Relaxed point defects in SnP2O6 (Pbca)

Each is one defect in a periodic cell, named by the atoms that it adds and removes. Nearby atoms may have rearranged, and its site needn't be the most stable one. Unless it was free, the lattice is the bulk crystal's, which may come from another functional.

Co in place of one Sn atom (CoO96P32Sn15, atomic moments summing to 2.9 μB), loosely relaxed in r2SCAN+rVV10:
144
Lattice="7.3286 -9.1096 0 -7.3286 -9.1096 0 0 0 -16.1622" pbc="T T T"
O -2.216 -10.52 -16.12
O 5.086 -10.402 -16.051
O -5.115 -7.691 -16.14
O -1.542 -14.992 -16.018
O -1.546 -5.984 -15.947
O -0.681 -3.034 -15.211
O -0.723 -12.233 -15.077
P 0.897 -2.809 -15.037
P 0.806 -11.781 -14.918
O -6.1 -10.466 -14.938
O 4.392 -7.614 -14.878
P -2.018 -11.337 -14.757
O 0.868 -10.286 -14.836
O -3.017 -7.668 -14.808
P 2.824 -7.299 -14.76
P 5.472 -11.187 -14.712
P -4.559 -7.257 -14.713
P -1.727 -15.714 -14.602
O 2.665 -14.88 -14.575
O -3.191 -12.249 -14.612
P -1.734 -6.738 -14.551
O 2.649 -5.822 -14.624
O -0.56 -7.64 -14.363
O -0.503 -16.502 -14.32
O 4.307 -12.023 -14.307
Co -6.963 -9.055 -13.976
O 1.332 -3.688 -13.931
O 1.415 -12.551 -13.807
O 6.023 -10.184 -13.751
O -1.704 -10.384 -13.665
O 2.263 -8.178 -13.706
O -5.212 -8.119 -13.69
O -2.115 -14.705 -13.587
O -2.052 -5.724 -13.515
Sn 0.3 -9.15 -13.071
Sn 3.264 -4.419 -13.072
Sn 3.317 -13.506 -13.008
Sn -3.387 -9.087 -11.156
Sn -0.325 -13.606 -11.148
Sn 4.06 -9.145 -11.15
Sn -0.319 -4.471 -11.134
O 1.648 -5.825 -10.703
O 1.672 -14.892 -10.648
O 2.03 -10.406 -10.623
O -5.353 -10.333 -10.603
O -2.267 -12.658 -10.466
O 5.985 -8.171 -10.522
O -1.4 -8.094 -10.544
O -2.276 -3.539 -10.438
O 3.155 -7.705 -9.817
O 0.517 -12.254 -9.683
O -4.157 -7.657 -9.737
O 0.516 -3.12 -9.673
O -0.975 -14.933 -9.578
P 1.991 -6.788 -9.627
P -5.331 -6.746 -9.569
P 1.684 -11.335 -9.521
O -2.704 -10.328 -9.517
O -0.948 -5.787 -9.546
P 1.674 -2.188 -9.517
P -0.814 -16.417 -9.436
P -2.827 -11.816 -9.381
O 4.62 -10.343 -9.439
P -0.831 -7.279 -9.444
P 4.496 -11.834 -9.329
O 0.712 -7.681 -9.271
O 0.731 -16.772 -9.24
O -4.371 -12.198 -9.197
O 2.957 -12.23 -9.145
O 2.232 -5.968 -8.274
O 2.204 -15.043 -8.208
O -5.869 -10.49 -8.153
O 1.444 -10.489 -8.183
O -1.448 -7.75 -8.06
O -2.208 -12.275 -7.995
O 5.9 -7.756 -8.044
O -2.209 -3.203 -7.953
O 4.388 -6.025 -7.068
O -0.713 -10.562 -6.971
O -2.953 -6.029 -7.04
O -0.703 -1.48 -6.957
P 2.85 -6.43 -6.89
P 0.83 -10.945 -6.794
O 2.738 -7.921 -6.772
P -4.495 -6.4 -6.831
P 0.842 -1.853 -6.77
P -1.664 -16.028 -6.701
O 0.964 -12.433 -6.664
O -4.637 -7.888 -6.702
P -1.675 -6.932 -6.705
P -1.989 -11.467 -6.634
P 5.355 -11.494 -6.599
O 0.983 -3.341 -6.648
O -0.503 -15.101 -6.531
O -3.157 -10.551 -6.458
O -0.509 -6.011 -6.539
O 4.187 -10.579 -6.414
O 2.279 -5.611 -5.793
O 2.293 -14.669 -5.734
O -5.938 -10.123 -5.676
O 1.39 -10.104 -5.707
O -1.658 -12.433 -5.557
O -2.003 -7.887 -5.62
O 5.329 -7.862 -5.607
O -1.629 -3.344 -5.523
Sn 0.33 -13.742 -5.069
Sn -3.993 -9.137 -5.059
Sn 3.335 -9.122 -5.075
Sn 0.347 -4.675 -5.073
Sn -3.326 -13.817 -3.063
Sn -0.343 -9.085 -3.027
Sn 7.002 -9.083 -2.987
Sn -3.303 -4.617 -2.97
O 2.056 -3.317 -2.692
O 2.045 -12.409 -2.552
O -2.256 -10.143 -2.429
O 5.064 -10.105 -2.37
O -5.668 -7.808 -2.414
O 1.625 -7.829 -2.431
O -1.402 -14.801 -2.338
O -1.385 -5.583 -2.24
O 0.512 -10.543 -1.682
O 0.529 -1.495 -1.703
P 1.701 -2.415 -1.569
O -2.671 -12.478 -1.481
P 1.684 -11.446 -1.484
O -4.208 -5.911 -1.482
O 3.083 -5.929 -1.515
O 4.623 -12.407 -1.344
P -2.816 -10.99 -1.348
P 4.49 -10.915 -1.267
O -1.002 -7.926 -1.302
P -5.355 -6.854 -1.323
P 1.963 -6.899 -1.327
O -0.911 -17.036 -1.213
P -0.848 -15.534 -1.174
O -4.365 -10.627 -1.178
O 2.946 -10.531 -1.115
P -0.869 -6.44 -1.145
O 0.677 -15.09 -0.963
O 0.666 -6.067 -0.893
O 1.462 -3.321 -0.27
O 1.441 -12.261 -0.128
O 2.274 -7.758 -0.014

Co in place of one Sn atom (CoO96P32Sn15, charge -1), relaxed in r2SCAN+rVV10:
144
Lattice="7.3286 -9.1096 0 -7.3286 -9.1096 0 0 0 -16.1622" pbc="T T T"
O -4.814 -7.645 -16.143
O 2.3 -7.68 -15.875
O -1.655 -6.053 -15.733
O -1.333 -15.276 -15.532
O -0.697 -12.214 -15.464
O -0.662 -2.89 -15.492
P 0.805 -11.705 -15.221
P 0.906 -2.602 -15.247
P -2.037 -11.415 -15.067
O -6.142 -10.262 -15.147
O 0.796 -10.211 -15.071
O -3.154 -12.404 -14.982
P 5.455 -11.092 -14.99
O 4.327 -12.005 -14.618
P -4.582 -7.252 -14.612
O 2.681 -14.864 -14.5
O -3.043 -7.683 -14.424
O 4.315 -7.598 -14.428
P 2.755 -7.307 -14.391
P -1.774 -6.728 -14.283
O 2.489 -5.859 -14.167
O 1.33 -3.534 -14.174
P -1.748 -15.78 -14.064
O 1.4 -12.485 -14.108
Co -7.094 -8.989 -14.063
O -0.585 -7.608 -14.077
O 5.926 -10.078 -14.02
O -1.777 -10.532 -13.903
O -5.399 -8.1 -13.726
O 2.148 -8.292 -13.456
O -0.713 -16.574 -13.372
O -2.216 -14.571 -13.324
O -2.06 -5.636 -13.316
Sn 3.297 -13.289 -13.165
Sn 3.213 -4.107 -13.158
Sn 0.195 -9.379 -13.107
Sn -0.338 -13.573 -11.167
Sn -3.523 -9.293 -11.194
Sn 4.064 -9.332 -11.176
Sn -0.33 -4.343 -11.163
O 1.645 -14.906 -10.753
O 1.648 -5.776 -10.821
O -1.461 -8.212 -10.696
O 1.963 -10.542 -10.517
O 5.918 -8.347 -10.532
O -5.395 -10.449 -10.441
O -2.284 -12.718 -10.337
O -2.286 -3.524 -10.311
O 3.13 -7.726 -10.027
O -4.187 -7.704 -9.895
O -1.03 -15.044 -9.753
P 1.971 -6.811 -9.81
O -1.011 -5.857 -9.786
P -0.87 -7.342 -9.654
P -5.362 -6.799 -9.712
P -0.843 -16.515 -9.549
O 0.503 -12.402 -9.5
O 0.684 -7.716 -9.511
O 0.509 -3.241 -9.464
O 0.71 -16.841 -9.397
P 1.646 -11.445 -9.388
O -2.755 -10.38 -9.427
P -2.838 -11.868 -9.258
O 4.528 -10.358 -9.289
P 1.657 -2.292 -9.34
P 4.465 -11.852 -9.19
O -4.371 -12.277 -9.024
O 2.943 -12.302 -8.984
O 2.187 -6.063 -8.404
O 2.155 -15.129 -8.325
O -1.439 -7.772 -8.226
O 1.407 -10.559 -8.067
O 5.932 -7.794 -8.106
O -5.873 -10.559 -7.993
O -2.195 -12.304 -7.874
O -2.212 -3.21 -7.82
O -2.98 -6.07 -7.21
O 4.359 -6.066 -7.227
P -4.51 -6.472 -6.963
P 2.834 -6.517 -7.038
O 2.781 -8.013 -6.917
P -1.673 -6.939 -6.885
P -1.674 -16.021 -6.81
O -0.724 -10.611 -6.804
O -4.61 -7.964 -6.827
O -0.696 -1.526 -6.777
O -0.54 -15.057 -6.657
P 0.827 -10.965 -6.651
O -0.534 -5.98 -6.732
P 0.853 -1.878 -6.591
O 0.991 -12.444 -6.468
P -1.991 -11.534 -6.492
P 5.36 -11.545 -6.445
O 1.026 -3.357 -6.43
O -3.163 -10.626 -6.292
O 4.202 -10.627 -6.218
O 2.256 -5.731 -5.919
O 2.279 -14.762 -5.85
O -1.968 -7.885 -5.78
O 5.328 -7.819 -5.681
O 1.39 -10.069 -5.611
O -5.928 -10.097 -5.539
O -1.658 -12.527 -5.441
O -1.62 -3.434 -5.406
Sn -3.954 -9.045 -5.056
Sn 3.341 -9.024 -5.069
Sn 0.349 -4.87 -5.073
Sn 0.322 -13.89 -5.043
Sn -0.221 -17.934 -3.001
Sn -0.247 -8.768 -2.995
Sn -3.235 -4.729 -3.013
Sn -3.289 -14.066 -2.865
O 2.107 -3.44 -2.857
O 2.082 -12.393 -2.839
O 5.151 -9.952 -2.639
O -2.156 -9.947 -2.636
O -5.561 -7.611 -2.363
O 1.708 -7.626 -2.147
O 0.586 -1.5 -2.114
O 0.545 -10.498 -2.026
O -1.367 -5.59 -2.007
O -2.54 -12.351 -1.855
O -1.457 -14.857 -1.827
P 1.727 -11.384 -1.81
P 1.746 -2.406 -1.85
O 4.692 -12.283 -1.683
P -2.761 -10.884 -1.654
P 4.532 -10.798 -1.584
O -4.319 -10.565 -1.585
O 2.976 -10.431 -1.526
O -4.24 -5.655 -1.367
P -5.264 -6.734 -1.202
O -0.92 -7.923 -1.103
O 3.047 -5.719 -1.087
O -0.744 -17.149 -1.013
P 1.971 -6.756 -0.971
P -0.877 -6.435 -0.89
P -0.771 -15.663 -0.782
O 0.737 -15.129 -0.669
O 0.623 -6.008 -0.527
O 1.513 -3.142 -0.466
O 1.519 -12.128 -0.411
O -2.269 -10.494 -0.197
O 5.022 -10.321 -0.169

Co in place of one Sn atom (CoO96P32Sn15, charge +1, atomic moments summing to 2.1 μB), loosely relaxed in HSE06:
144
Lattice="7.3286 -9.1096 0 -7.3286 -9.1096 0 0 0 -16.1622" pbc="T T T"
O -2.273 -10.567 -16.127
O 5.139 -10.457 -16.065
O 2.238 -7.796 -16.088
O -5.097 -7.69 -16.045
O -1.533 -15.047 -15.885
O -1.538 -6.045 -15.861
O -0.757 -12.253 -15.092
O -0.622 -3.036 -15.097
P 0.927 -2.736 -15.007
P 0.777 -11.788 -14.927
O -6.12 -10.397 -14.905
P -2.033 -11.364 -14.786
O 0.796 -10.3 -14.827
O 4.329 -7.603 -14.772
P 5.489 -11.184 -14.701
O -3.033 -7.656 -14.677
P 2.754 -7.394 -14.667
O -3.212 -12.302 -14.649
P -4.569 -7.251 -14.617
P -1.796 -15.722 -14.486
O 2.639 -14.883 -14.479
O 2.507 -5.912 -14.502
P -1.75 -6.732 -14.441
O 4.339 -12.02 -14.294
O -0.594 -7.633 -14.186
O -0.614 -16.465 -14.034
Co -6.99 -9.019 -13.853
O 1.445 -3.59 -13.885
O 1.372 -12.556 -13.816
O 6 -10.15 -13.759
O -1.791 -10.443 -13.665
O 2.23 -8.269 -13.609
O -5.242 -8.106 -13.603
O -2.275 -14.667 -13.526
O -2.066 -5.674 -13.456
Sn 3.25 -4.454 -13.312
Sn 3.305 -13.469 -12.973
Sn 0.22 -9.248 -12.988
Sn -0.332 -13.576 -11.161
Sn 4.093 -9.195 -11.175
Sn -3.398 -9.066 -11.181
Sn -0.373 -4.307 -11.168
O 1.795 -5.665 -10.85
O 1.654 -14.813 -10.672
O -1.366 -8.025 -10.662
O 2.015 -10.374 -10.602
O -5.375 -10.257 -10.573
O 6.038 -8.219 -10.594
O -2.392 -12.645 -10.545
O -2.305 -3.484 -10.412
O 3.225 -7.606 -10.011
O -4.154 -7.578 -9.836
P 2.081 -6.678 -9.8
O -1.019 -14.962 -9.682
O 0.506 -12.231 -9.7
O -0.895 -5.721 -9.671
O 0.486 -3.034 -9.671
O -2.696 -10.314 -9.553
P -0.76 -7.208 -9.588
P -5.331 -6.692 -9.623
P -0.802 -16.434 -9.52
P 1.663 -11.308 -9.511
O 0.79 -7.57 -9.512
P 1.641 -2.11 -9.492
P -2.872 -11.793 -9.425
O 4.591 -10.311 -9.393
O 0.746 -16.726 -9.309
P 4.468 -11.796 -9.289
O -4.411 -12.12 -9.184
O 2.936 -12.196 -9.132
O 2.295 -5.943 -8.402
O 2.222 -15.037 -8.249
O 1.41 -10.486 -8.173
O -1.323 -7.692 -8.193
O -2.219 -12.28 -8.072
O -5.913 -10.441 -8.126
O 5.92 -7.774 -8.132
O -2.233 -3.177 -7.929
O 4.423 -6.048 -7.164
O -2.913 -6.064 -7.147
O -0.732 -10.623 -6.96
P 2.884 -6.426 -7.014
O 2.752 -7.913 -6.9
P -4.445 -6.417 -6.898
O -0.721 -1.488 -6.895
P -1.643 -16.055 -6.791
P 0.814 -10.944 -6.781
O -4.593 -7.9 -6.778
P -1.616 -6.935 -6.82
P -1.999 -11.544 -6.672
P 0.829 -1.817 -6.737
O -0.476 -15.147 -6.608
O 1.003 -12.419 -6.632
P 5.35 -11.516 -6.553
O -0.488 -5.988 -6.604
O 1.01 -3.294 -6.62
O -3.166 -10.644 -6.448
O 4.183 -10.62 -6.327
O 2.316 -5.611 -5.919
O 2.364 -14.7 -5.785
O -1.936 -7.931 -5.777
O -5.95 -10.072 -5.66
O 1.352 -10.067 -5.716
O 5.337 -7.885 -5.704
O -1.665 -12.553 -5.645
O -1.619 -3.393 -5.514
Sn 0.356 -13.808 -5.131
Sn -3.941 -9.126 -5.13
Sn 3.314 -9.057 -5.141
Sn 0.391 -4.709 -5.123
Sn -3.332 -13.914 -3.001
Sn -0.319 -9.056 -2.999
Sn 7.004 -9.052 -2.936
Sn -3.292 -4.687 -2.939
O 2.038 -3.419 -2.641
O 2.081 -12.455 -2.534
O -2.237 -10.151 -2.429
O 5.063 -10.072 -2.362
O 1.645 -7.836 -2.358
O -5.674 -7.827 -2.31
O -1.408 -14.85 -2.213
O -1.382 -5.648 -2.156
O 0.569 -10.558 -1.742
O 0.53 -1.547 -1.748
P 1.698 -2.451 -1.581
O -2.674 -12.491 -1.513
P 1.712 -11.474 -1.493
P -2.826 -11.011 -1.388
O 3.079 -5.958 -1.388
O -4.231 -5.918 -1.411
O -2.635 -3.299 -1.407
P 4.523 -10.933 -1.287
O -4.368 -10.652 -1.244
O -0.969 -7.974 -1.214
P -5.356 -6.87 -1.23
P 1.951 -6.92 -1.244
O -0.903 -17.072 -1.089
P -0.84 -15.579 -1.061
O 2.98 -10.588 -1.099
P -0.869 -6.492 -1.058
O 0.668 -15.127 -0.848
O 0.661 -6.104 -0.808
O 1.481 -3.272 -0.215
O 1.413 -12.251 -0.13

Co in place of one Sn atom (CoO96P32Sn15, atomic moments summing to 2.9 μB), loosely relaxed in HSE06:
144
Lattice="7.3286 -9.1096 0 -7.3286 -9.1096 0 0 0 -16.1622" pbc="T T T"
O -2.234 -10.524 -16.133
O 5.067 -10.408 -16.065
O -5.089 -7.689 -16.122
O -1.515 -15.016 -16.003
O -1.527 -5.985 -15.943
O -0.691 -3.012 -15.219
O -0.735 -12.209 -15.077
P 0.88 -2.796 -15.051
O -6.123 -10.46 -14.951
P 0.792 -11.78 -14.925
O 4.394 -7.607 -14.861
P -2.025 -11.315 -14.765
O 0.873 -10.292 -14.829
O -3.004 -7.64 -14.786
P 5.467 -11.17 -14.726
P -4.546 -7.261 -14.696
P 2.83 -7.31 -14.747
P -1.724 -15.718 -14.589
O -3.188 -12.227 -14.595
O 2.637 -5.843 -14.592
O 2.654 -14.894 -14.54
P -1.729 -6.71 -14.542
O -0.518 -16.515 -14.286
O 4.317 -12.003 -14.3
O -0.564 -7.608 -14.326
Co -6.949 -9.052 -13.948
O 1.321 -3.671 -13.949
O 1.39 -12.561 -13.821
O 6.015 -10.169 -13.77
O -1.712 -10.356 -13.686
O 2.274 -8.199 -13.705
O -5.187 -8.135 -13.681
O -2.111 -14.703 -13.587
O -2.046 -5.69 -13.519
Sn 0.3 -9.148 -13.079
Sn 3.257 -4.412 -13.086
Sn 3.314 -13.487 -13.021
Sn -0.34 -13.593 -11.155
Sn -3.377 -9.081 -11.161
Sn 4.064 -9.139 -11.158
Sn -0.326 -4.462 -11.143
O 1.652 -5.793 -10.687
O 1.666 -14.86 -10.639
O 2.025 -10.373 -10.605
O -5.354 -10.299 -10.586
O -2.283 -12.654 -10.452
O 5.997 -8.175 -10.518
O -1.382 -8.096 -10.536
O -2.29 -3.542 -10.428
O 3.151 -7.679 -9.849
O -4.166 -7.628 -9.776
O 0.523 -12.232 -9.711
O 0.519 -3.092 -9.704
O -0.984 -14.939 -9.598
P 1.997 -6.765 -9.629
P -5.331 -6.723 -9.577
O -0.944 -5.789 -9.56
P 1.679 -11.315 -9.521
O -2.704 -10.328 -9.52
O 4.623 -10.346 -9.453
P 1.668 -2.165 -9.518
P -0.807 -16.413 -9.444
P -2.841 -11.808 -9.376
P -0.817 -7.273 -9.446
O 0.736 -16.747 -9.254
P 4.486 -11.828 -9.329
O 0.723 -7.656 -9.277
O -4.381 -12.172 -9.204
O 2.949 -12.206 -9.152
O 2.253 -5.971 -8.271
O 2.221 -15.048 -8.21
O 1.424 -10.497 -8.176
O -5.89 -10.494 -8.148
O 5.915 -7.751 -8.056
O -1.43 -7.74 -8.066
O -2.232 -12.267 -7.993
O -2.227 -3.193 -7.955
O 4.399 -6.048 -7.059
O -0.722 -10.585 -6.956
O -2.946 -6.048 -7.034
P 2.864 -6.432 -6.89
O -0.713 -1.501 -6.943
P 0.818 -10.948 -6.789
O 2.736 -7.916 -6.762
P -4.485 -6.403 -6.835
P 0.83 -1.853 -6.767
P -1.659 -16.052 -6.706
O -4.639 -7.882 -6.693
P -1.672 -6.948 -6.706
O 0.965 -12.428 -6.645
P -1.993 -11.488 -6.625
P 5.35 -11.512 -6.594
O 0.985 -3.332 -6.633
O -0.506 -15.13 -6.509
O -0.516 -6.031 -6.51
O -3.151 -10.576 -6.414
O 4.192 -10.602 -6.379
O 2.299 -5.609 -5.799
O 2.308 -14.666 -5.747
O -5.953 -10.115 -5.685
O 1.376 -10.099 -5.714
O -1.658 -12.466 -5.569
O -2.004 -7.915 -5.639
O 5.333 -7.899 -5.631
O -1.632 -3.373 -5.535
Sn 0.337 -13.756 -5.064
Sn -4.002 -9.136 -5.051
Sn 3.328 -9.125 -5.07
Sn 0.358 -4.68 -5.065
Sn -3.313 -13.833 -3.049
Sn -0.349 -9.08 -3.019
Sn 7.001 -9.074 -2.981
Sn -3.296 -4.631 -2.963
O 2.058 -3.349 -2.691
O 2.044 -12.436 -2.55
O -2.275 -10.133 -2.432
O 5.048 -10.086 -2.376
O 1.627 -7.856 -2.411
O -5.654 -7.833 -2.389
O -1.375 -14.812 -2.318
O -1.366 -5.579 -2.231
O 0.539 -1.516 -1.761
O 0.518 -10.568 -1.725
P 1.699 -2.435 -1.585
O -2.664 -12.466 -1.504
P 1.68 -11.466 -1.496
O 3.075 -5.952 -1.531
O -4.205 -5.933 -1.49
O 4.635 -12.391 -1.383
P -2.827 -10.988 -1.359
P 4.481 -10.908 -1.284
O -1.008 -7.916 -1.309
P -5.343 -6.875 -1.308
P 1.964 -6.92 -1.318
O -0.902 -17.043 -1.209
P -0.827 -15.548 -1.158
O -4.373 -10.649 -1.196
O 2.938 -10.551 -1.14
P -0.859 -6.439 -1.139
O 0.694 -15.117 -0.952
O 0.672 -6.089 -0.892
O 1.438 -3.308 -0.278
O 1.423 -12.252 -0.134
O 2.289 -7.755 -0.002

Co in place of one Sn atom (CoO96P32Sn15, charge -1), loosely relaxed in HSE06:
144
Lattice="7.3286 -9.1096 0 -7.3286 -9.1096 0 0 0 -16.1622" pbc="T T T"
O -4.789 -7.633 -16.119
O 2.332 -7.67 -15.873
O -1.615 -6.06 -15.732
O -1.302 -15.276 -15.527
O -0.675 -2.866 -15.485
O -0.712 -12.19 -15.448
P 0.79 -11.71 -15.212
P 0.89 -2.604 -15.245
P -2.048 -11.391 -15.063
O -6.135 -10.28 -15.122
O 0.808 -10.223 -15.053
O -3.159 -12.376 -14.958
P 5.442 -11.082 -14.984
O 4.326 -12.003 -14.612
P -4.549 -7.243 -14.596
O -4.626 -5.751 -14.482
O -3.012 -7.655 -14.417
O 4.332 -7.565 -14.424
P 2.777 -7.307 -14.392
P -1.749 -6.706 -14.28
O 1.31 -3.549 -14.186
P -1.739 -15.747 -14.063
O 1.374 -12.5 -14.106
O 2.494 -5.873 -14.145
O 5.902 -10.071 -14.019
Co -7.084 -8.972 -14.04
O -0.571 -7.586 -14.048
O -1.784 -10.5 -13.912
O -5.355 -8.085 -13.707
O 2.177 -8.302 -13.472
O -0.717 -16.537 -13.367
O -2.212 -14.539 -13.338
O -2.033 -5.613 -13.324
Sn 3.295 -13.276 -13.16
Sn 3.194 -4.103 -13.158
Sn 0.211 -9.37 -13.104
Sn -0.354 -13.562 -11.165
Sn -3.528 -9.293 -11.199
Sn 4.064 -9.332 -11.168
Sn -0.35 -4.335 -11.159
O 1.64 -5.738 -10.81
O 1.641 -14.869 -10.748
O -1.446 -8.224 -10.696
O 1.943 -10.534 -10.504
O 5.928 -8.368 -10.525
O -5.404 -10.423 -10.428
O -2.307 -12.714 -10.33
O -2.311 -3.516 -10.298
O 3.118 -7.693 -10.078
O -4.197 -7.675 -9.943
O -1.046 -15.062 -9.789
P 1.97 -6.784 -9.821
O -1.023 -5.869 -9.812
P -0.862 -7.345 -9.664
P -5.362 -6.773 -9.727
P -0.836 -16.52 -9.562
O 0.501 -12.4 -9.512
O 0.691 -7.692 -9.53
O 0.507 -3.217 -9.489
O 0.716 -16.816 -9.427
P 1.631 -11.438 -9.383
O -2.76 -10.38 -9.44
P -2.855 -11.859 -9.258
O 4.517 -10.357 -9.285
P 1.646 -2.272 -9.339
P 4.445 -11.844 -9.18
O -4.386 -12.251 -9.026
O 2.928 -12.282 -8.977
O 2.207 -6.068 -8.412
O 2.175 -15.135 -8.335
O -1.417 -7.766 -8.237
O 1.374 -10.57 -8.064
O 5.956 -7.79 -8.119
O -5.904 -10.56 -7.991
O -2.215 -12.291 -7.877
O -2.231 -3.199 -7.816
O -2.969 -6.096 -7.215
O 4.37 -6.09 -7.232
P -4.497 -6.479 -6.977
P 2.846 -6.519 -7.048
O 2.773 -8.007 -6.917
P -1.667 -6.958 -6.891
P -1.668 -16.04 -6.821
O -0.734 -10.631 -6.782
O -4.61 -7.964 -6.836
O -0.707 -1.544 -6.754
O -0.538 -6.004 -6.706
O -0.544 -15.077 -6.645
P 0.814 -10.962 -6.644
P 0.84 -1.873 -6.586
P -1.997 -11.555 -6.488
O 0.996 -12.43 -6.44
O 1.027 -3.342 -6.41
P -1.974 -2.456 -6.435
O -3.159 -10.651 -6.261
O 4.207 -10.652 -6.179
O 2.299 -14.767 -5.868
O 2.277 -5.724 -5.937
O -1.966 -7.913 -5.801
O 5.334 -7.845 -5.705
O 1.378 -10.055 -5.621
O -1.663 -12.559 -5.456
O -5.941 -10.084 -5.547
O -1.627 -3.465 -5.414
Sn 0.334 -13.903 -5.053
Sn -3.956 -9.043 -5.067
Sn 3.341 -9.023 -5.075
Sn 0.367 -4.875 -5.078
Sn -0.229 -17.932 -2.994
Sn -0.25 -8.786 -2.993
Sn -3.221 -4.737 -3.008
Sn -3.266 -14.067 -2.868
O 2.097 -3.462 -2.852
O 2.07 -12.429 -2.818
O -2.182 -9.943 -2.629
O 5.123 -9.937 -2.621
O -5.551 -7.649 -2.33
O 0.591 -1.516 -2.152
O 1.723 -7.661 -2.137
O 0.546 -10.529 -2.048
O -1.344 -5.597 -2.003
O -2.546 -12.34 -1.864
P 1.735 -2.426 -1.855
O -1.43 -14.83 -1.808
P 1.717 -11.415 -1.802
O 4.702 -12.274 -1.701
P -2.779 -10.884 -1.652
P 4.517 -10.797 -1.578
O -4.334 -10.591 -1.587
O 2.96 -10.466 -1.522
O -4.231 -5.686 -1.387
P -5.249 -6.757 -1.189
O -0.92 -7.925 -1.112
O 3.051 -5.742 -1.121
O -0.756 -17.128 -1.025
P 1.987 -6.78 -0.979
P -0.856 -6.445 -0.892
P -0.754 -15.652 -0.776
O 0.757 -15.148 -0.667
O 0.643 -6.038 -0.543
O 1.478 -3.137 -0.472
O 1.491 -12.132 -0.402
O -2.288 -10.498 -0.202
O 4.996 -10.33 -0.163

Mn in place of one Sn atom (MnO96P32Sn15, charge +1, atomic moments summing to 3.8 μB), loosely relaxed in r2SCAN+rVV10:
144
Lattice="7.3286 -9.1096 0 -7.3286 -9.1096 0 0 0 -16.1622" pbc="T T T"
O 4.996 -10.363 -16.141
O 2.325 -7.747 -16.062
O -1.458 -15.088 -15.807
O -1.606 -6.015 -15.843
O -0.692 -2.986 -15.415
O -0.689 -12.259 -15.19
P 0.881 -2.816 -15.19
O -6.135 -10.438 -15.068
P 0.823 -11.74 -15.043
O 0.819 -10.243 -14.951
P -2.009 -11.396 -14.875
P 5.465 -11.169 -14.874
O -3.164 -12.342 -14.756
O -3.067 -7.688 -14.679
O 4.387 -7.642 -14.677
P -4.591 -7.282 -14.718
P 2.801 -7.315 -14.615
O 2.64 -5.84 -14.465
P -1.751 -15.744 -14.392
O 2.549 -14.943 -14.442
P -1.783 -6.731 -14.432
O 4.377 -11.971 -14.289
Mn -6.999 -9.054 -14.202
O -0.617 -7.623 -14.192
O 1.288 -3.652 -14.054
O -0.544 -16.549 -13.981
O 6.109 -10.118 -13.975
O 1.469 -12.483 -13.933
O -1.743 -10.452 -13.762
O -5.333 -8.257 -13.825
O 2.212 -8.218 -13.601
O -2.128 -14.694 -13.422
O -2.146 -5.692 -13.438
Sn 0.242 -9.273 -13.064
Sn 3.251 -4.307 -13.076
Sn 3.257 -13.447 -12.962
Sn -0.322 -13.547 -11.117
Sn 4.045 -9.216 -11.119
Sn -3.387 -9.114 -11.116
Sn -0.328 -4.426 -11.11
O 1.699 -14.883 -10.683
O 1.657 -5.801 -10.747
O 2.007 -10.417 -10.551
O -5.363 -10.337 -10.552
O 5.98 -8.213 -10.555
O -1.393 -8.123 -10.582
O -2.284 -12.665 -10.428
O -2.304 -3.548 -10.385
O 3.163 -7.695 -9.884
O -4.138 -7.647 -9.75
P 1.999 -6.777 -9.681
O -0.978 -14.957 -9.645
O 0.5 -12.265 -9.586
P -5.321 -6.743 -9.601
O -0.955 -5.803 -9.598
O 0.507 -3.125 -9.609
P -0.807 -16.439 -9.491
O -2.702 -10.331 -9.48
P -0.823 -7.293 -9.49
P 1.663 -2.187 -9.459
P 1.667 -11.339 -9.439
O 4.602 -10.352 -9.373
O 0.742 -16.777 -9.304
P -2.836 -11.82 -9.338
P 4.478 -11.844 -9.266
O 0.723 -7.676 -9.327
O -4.378 -12.193 -9.141
O 2.941 -12.236 -9.067
O 2.245 -5.972 -8.323
O 2.184 -15.05 -8.232
O -5.882 -10.483 -8.1
O 1.43 -10.489 -8.107
O -1.437 -7.759 -8.104
O 5.916 -7.766 -8.091
O -2.208 -12.28 -7.96
O -2.217 -3.213 -7.897
O -2.961 -6.043 -7.089
O 4.4 -6.035 -7.117
O -0.732 -10.576 -6.896
P -4.501 -6.408 -6.859
P 2.863 -6.436 -6.939
O -0.72 -1.484 -6.903
P -1.648 -16.034 -6.752
O 2.753 -7.93 -6.828
P -1.676 -6.935 -6.753
P 0.815 -10.934 -6.713
O -4.644 -7.896 -6.728
P 0.826 -1.845 -6.715
O -0.49 -15.1 -6.591
O 0.972 -12.417 -6.565
P -2.005 -11.493 -6.582
O -0.516 -6.006 -6.592
O 0.987 -3.331 -6.592
P 5.344 -11.503 -6.541
O -3.179 -10.582 -6.411
O 4.171 -10.594 -6.354
O 2.297 -14.676 -5.757
O 2.293 -5.622 -5.837
O -2.002 -7.89 -5.665
O 5.352 -7.864 -5.651
O -5.966 -10.101 -5.623
O 1.365 -10.064 -5.642
O -1.68 -12.474 -5.518
O -1.633 -3.351 -5.464
Sn 0.318 -13.801 -5.067
Sn -3.989 -9.11 -5.067
Sn 3.332 -9.072 -5.09
Sn 0.358 -4.728 -5.085
Sn -3.309 -13.974 -3.038
Sn -0.327 -8.96 -3.044
Sn 7.058 -8.949 -2.982
Sn -3.241 -4.658 -3.016
O 2.107 -3.368 -2.816
O 2.081 -12.436 -2.666
O -2.204 -10.13 -2.534
O 5.1 -9.941 -2.434
O -5.62 -7.631 -2.45
O 1.634 -7.773 -2.307
O -1.477 -15.046 -2.156
O -1.358 -5.566 -2.12
O 0.505 -10.568 -1.869
O 0.587 -1.497 -1.882
P 1.753 -2.422 -1.734
O -2.596 -12.495 -1.631
P 1.689 -11.441 -1.639
O 4.681 -12.306 -1.524
P -2.757 -11.012 -1.479
P 4.481 -10.829 -1.422
O -4.196 -5.763 -1.392
O 3.038 -5.845 -1.364
O -4.316 -10.652 -1.323
O 2.935 -10.48 -1.318
P -5.324 -6.732 -1.312
O -1.02 -7.933 -1.224
P 1.956 -6.862 -1.185
P -0.796 -15.635 -0.984
P -0.884 -6.453 -1.03
O -0.689 -17.139 -0.929
O 0.688 -15.036 -0.868
O 0.639 -6.09 -0.698
O 1.482 -3.287 -0.394
O 1.48 -12.204 -0.247
O -2.196 -10.562 -0.066
O -5.061 -7.66 -0.016
